Relaxed point defects in K2SiZn3P4 (Ibam)

Each is one defect in a periodic cell, named by the atoms that it adds and removes. Nearby atoms may have rearranged, and its site needn't be the most stable one. Unless it was free, the lattice is the bulk crystal's, which may come from another functional.

One Zn vacancy (K32P64Si16Zn47, charge -2), relaxed in r2SCAN:
159
Lattice="-11.169 11.0822 0 11.169 11.0822 0 0 11.0822 -13.9695" pbc="T T T"
K -1.461 12.481 -13.892
K 1.316 15.196 -13.891
K -1.303 18.013 -13.924
K 4.286 17.996 -13.907
K -6.901 18.052 -13.895
K -9.656 20.801 -13.851
K -4.125 20.764 -13.894
K 1.49 20.76 -13.923
K 7.105 20.775 -13.915
K -7.094 23.528 -13.854
K -1.515 23.553 -13.915
K 4.101 23.57 -13.921
K -4.308 26.284 -13.903
K 1.3 26.336 -13.909
K 6.885 26.317 -13.926
K -1.282 29.124 -13.905
P 1.232 12.422 -11.9
P -1.561 15.343 -11.871
P -4.024 17.903 -11.873
P 1.554 17.908 -11.862
P 7.142 17.932 -11.873
P -6.82 20.824 -11.901
P -1.252 20.854 -11.86
P 4.348 20.863 -11.862
P 9.956 20.869 -11.856
P -4.373 23.458 -11.854
P 1.239 23.464 -11.864
P 6.84 23.472 -11.859
P -1.556 26.393 -11.874
P 4.032 26.421 -11.864
P 4.058 15.295 -11.846
P 1.528 29.031 -11.847
Zn 0.009 13.963 -10.563
Zn -5.593 19.284 -10.567
Zn -2.73 11.082 -10.476
Si 0.136 11.081 -10.479
Zn 2.791 13.445 -10.48
Zn -2.752 13.727 -10.454
Zn -5.574 13.995 -10.492
Si -2.791 16.625 -10.48
Si 2.794 16.56 -10.477
Zn 5.583 16.604 -10.508
Si 8.379 16.622 -10.474
Si -8.375 16.685 -10.478
Zn -0.004 19.252 -10.49
Zn 5.595 19.251 -10.462
Zn -2.827 19.518 -10.456
Zn 2.797 19.499 -10.479
Zn 8.416 19.517 -10.499
Zn -8.376 19.799 -10.479
Si -5.72 22.163 -10.478
Zn -2.849 22.163 -10.479
Si -0.015 22.162 -10.478
Zn 2.792 22.165 -10.48
Si 5.604 22.164 -10.477
Zn -2.827 24.808 -10.499
Zn 2.794 24.828 -10.482
Zn -0.003 25.074 -10.464
Zn 0.004 27.721 -10.509
Zn 5.577 13.962 -10.388
Zn -5.586 16.641 -10.444
Zn 0.004 16.606 -10.445
Zn 0.009 30.364 -10.391
P 1.235 9.741 -9.058
P -1.209 12.374 -9.098
P 4.349 12.42 -9.057
P -4.024 15.312 -9.081
P 1.529 15.297 -9.107
P 7.149 15.341 -9.082
P -7.11 17.949 -9.108
P -1.555 17.934 -9.08
P 4.033 17.907 -9.092
P 9.61 17.902 -9.082
P -4.371 20.869 -9.102
P 1.244 20.862 -9.094
P 6.841 20.856 -9.095
P -1.251 23.47 -9.096
P 4.347 23.467 -9.095
P 1.557 26.419 -9.093
K 1.316 6.968 -7.064
K -1.457 9.68 -7.062
K 4.075 9.716 -7.103
K 1.513 12.444 -7.102
K 4.267 15.194 -7.062
K -4.125 23.562 -7.062
K -4.063 12.471 -7.041
K -1.281 15.205 -7.048
K -6.883 15.251 -7.047
K -4.308 18.041 -7.049
K 1.3 17.992 -7.047
K 6.884 18.01 -7.031
K -1.515 20.774 -7.039
K 4.099 20.762 -7.035
K 1.489 23.569 -7.032
K -1.304 26.313 -7.031
P -1.552 6.841 -4.891
P -4.336 9.782 -4.898
P 1.248 9.785 -4.872
P -6.822 12.384 -4.905
P -1.236 12.378 -4.884
P 4.337 12.377 -4.873
P -9.622 15.33 -4.896
P -4.036 15.325 -4.891
P 1.546 15.317 -4.883
P 7.128 15.321 -4.888
P -7.138 17.927 -4.885
P -1.554 17.92 -4.893
P 4.031 17.914 -4.899
P -4.346 20.866 -4.883
P 1.237 20.864 -4.905
P -1.248 23.465 -4.897
Zn 0 2.897 -3.496
Zn -0.004 5.542 -3.495
Si 2.791 5.54 -3.492
Zn 0 8.185 -3.489
Zn -2.791 8.439 -3.49
Zn 2.796 8.437 -3.476
Si -5.583 11.082 -3.503
Zn -2.788 11.082 -3.493
Si 0.003 11.082 -3.481
Zn 2.795 11.081 -3.47
Si 5.585 11.082 -3.482
Zn -8.373 13.727 -3.507
Zn -2.791 13.725 -3.495
Zn 2.791 13.725 -3.481
Zn 8.378 13.726 -3.496
Zn -5.585 13.979 -3.494
Zn -0.004 13.978 -3.48
Zn 5.58 13.978 -3.481
Zn -5.588 16.623 -3.492
Si -2.795 16.622 -3.492
Zn -0.005 16.623 -3.491
Si 2.788 16.622 -3.493
Zn 5.579 16.624 -3.494
Si 8.373 16.623 -3.494
Zn -5.585 19.267 -3.489
Zn -0.003 19.269 -3.502
Zn 5.58 19.269 -3.507
Zn -2.79 19.52 -3.487
Zn 2.79 19.521 -3.506
Zn -2.789 22.162 -3.491
Si 0.002 22.167 -3.503
Zn 2.794 22.165 -3.515
P -1.55 4.241 -2.098
P -4.04 6.843 -2.099
P 1.547 6.833 -2.089
P -6.831 9.785 -2.113
P -1.245 9.782 -2.087
P 4.349 9.78 -2.078
P -9.92 12.38 -2.111
P -4.345 12.378 -2.1
P 1.241 12.384 -2.078
P 6.835 12.382 -2.089
P -7.136 15.32 -2.098
P -1.554 15.326 -2.09
P 4.034 15.332 -2.088
P -4.034 17.92 -2.092
P 1.549 17.929 -2.101
P -1.233 20.869 -2.098

Zn in place of one Si atom (K32P64Si15Zn49, charge -2), relaxed in r2SCAN:
160
Lattice="-11.169 11.0822 0 11.169 11.0822 0 0 11.0822 -13.9695" pbc="T T T"
K 4.284 18.031 -13.955
K 1.495 20.769 -13.952
K -4.287 26.299 -13.958
K 1.311 15.216 -13.924
K -6.903 18.029 -13.926
K -1.303 18.006 -13.935
K -4.118 20.764 -13.935
K 7.092 20.768 -13.932
K -7.09 23.559 -13.93
K -1.494 23.56 -13.948
K 4.113 23.564 -13.937
K 1.3 26.328 -13.935
K 6.902 26.299 -13.926
K -1.313 29.111 -13.924
K -1.442 12.44 -13.836
K -9.726 20.802 -13.836
P 1.349 12.488 -11.99
P 9.821 20.754 -11.986
P -1.562 15.318 -11.855
P 4.077 15.379 -11.892
P -4.039 17.938 -11.874
P 1.549 17.922 -11.87
P 7.093 17.869 -11.889
P -1.247 20.858 -11.862
P 4.352 20.872 -11.874
P -4.352 23.453 -11.874
P 1.246 23.467 -11.864
P -1.551 26.405 -11.87
P 4.037 26.39 -11.874
P -6.856 20.846 -11.841
P 6.852 23.48 -11.846
P 1.56 29.012 -11.849
Zn 2.799 13.738 -10.597
Zn 8.37 19.51 -10.587
Zn -0.001 8.333 -10.476
Zn -2.636 11.081 -10.476
Zn 0.004 11.08 -10.48
Zn 2.64 11.083 -10.474
Zn 0 13.83 -10.486
Zn -5.566 13.979 -10.474
Zn 5.566 13.977 -10.483
Si -8.366 16.626 -10.48
Zn -5.581 16.622 -10.472
Si -2.801 16.62 -10.482
Zn -0.001 16.559 -10.479
Si 2.803 16.62 -10.473
Zn 5.587 16.621 -10.482
Si 8.368 16.626 -10.472
Zn 0.002 19.24 -10.475
Zn -5.602 19.268 -10.472
Zn 5.604 19.266 -10.478
Zn -2.806 19.515 -10.458
Zn 2.808 19.514 -10.496
Si -5.627 22.164 -10.476
Zn -2.809 22.164 -10.478
Si 0.001 22.162 -10.478
Zn 2.81 22.163 -10.481
Si 5.628 22.163 -10.477
Zn -2.805 24.812 -10.496
Zn 2.807 24.813 -10.459
Zn 0.002 25.087 -10.479
Zn -0.001 27.768 -10.477
Zn -2.799 13.735 -10.37
Zn -8.369 19.507 -10.358
P 4.316 12.402 -9.11
P 1.561 15.315 -9.107
P 7.133 15.306 -9.081
P -4.073 15.375 -9.065
P -7.089 17.867 -9.063
P -1.549 17.922 -9.084
P 4.04 17.936 -9.079
P 9.609 17.929 -9.101
P 6.855 20.846 -9.109
P -4.35 20.874 -9.08
P 1.25 20.86 -9.093
P -1.245 23.467 -9.093
P 4.353 23.454 -9.081
P 1.551 26.405 -9.084
P 1.348 9.673 -8.966
P -1.343 12.492 -8.973
K -1.44 9.723 -7.119
K 1.443 12.441 -7.121
K 1.312 6.947 -7.031
K 4.079 9.687 -7.025
K -4.073 12.476 -7.025
K -6.884 15.214 -6.999
K -1.31 15.214 -7.032
K 4.265 15.218 -7.029
K -4.288 18.027 -6.997
K 1.301 18.001 -7.022
K 6.905 18.028 -7.03
K -1.492 20.767 -7.006
K 4.113 20.764 -7.019
K -4.118 23.563 -7.018
K 1.495 23.558 -7.004
K -1.301 26.321 -7.02
P -1.552 6.841 -4.887
P -4.339 9.782 -4.887
P 1.235 9.791 -4.875
P -6.824 12.38 -4.887
P -1.236 12.372 -4.874
P 4.341 12.38 -4.889
P -9.624 15.324 -4.886
P -4.038 15.321 -4.885
P 1.547 15.321 -4.888
P 7.13 15.324 -4.887
P -7.139 17.921 -4.888
P -1.552 17.92 -4.889
P 4.032 17.921 -4.889
P -4.342 20.864 -4.888
P 1.25 20.858 -4.9
P -1.248 23.47 -4.9
Zn -0.004 2.894 -3.488
Zn -0.006 5.541 -3.492
Si 2.789 5.54 -3.492
Zn -0.004 8.187 -3.495
Zn -2.792 8.438 -3.494
Zn 2.787 8.439 -3.499
Zn -8.375 11.079 -3.492
Si -5.582 11.08 -3.492
Zn -2.787 11.079 -3.492
Si 0.002 11.082 -3.471
Zn 2.793 11.083 -3.497
Si 5.587 11.083 -3.493
Zn -8.38 13.723 -3.49
Zn -2.788 13.723 -3.497
Zn 2.795 13.726 -3.499
Zn 8.377 13.725 -3.491
Zn -5.586 13.977 -3.489
Zn 0.002 13.976 -3.492
Zn 5.583 13.978 -3.49
Zn -5.589 16.623 -3.494
Si -2.794 16.622 -3.493
Zn -0.003 16.623 -3.496
Si 2.789 16.622 -3.493
Zn 5.58 16.623 -3.493
Si 8.374 16.622 -3.493
Zn -5.587 19.267 -3.498
Zn 0.001 19.269 -3.496
Zn 5.583 19.267 -3.497
Zn -2.787 19.522 -3.487
Zn 2.794 19.52 -3.487
Zn -2.786 22.165 -3.493
Si 0.002 22.165 -3.515
P -1.552 4.239 -2.097
P -4.038 6.839 -2.099
P 1.547 6.839 -2.099
P -6.827 9.782 -2.098
P -1.246 9.777 -2.084
P 4.344 9.782 -2.101
P -9.931 12.372 -2.111
P -4.341 12.38 -2.098
P 1.252 12.388 -2.087
P 6.832 12.38 -2.099
P -7.136 15.323 -2.098
P -1.549 15.325 -2.099
P 4.034 15.325 -2.097
P -4.036 17.923 -2.101
P 1.548 17.924 -2.1
P -1.232 20.873 -2.111
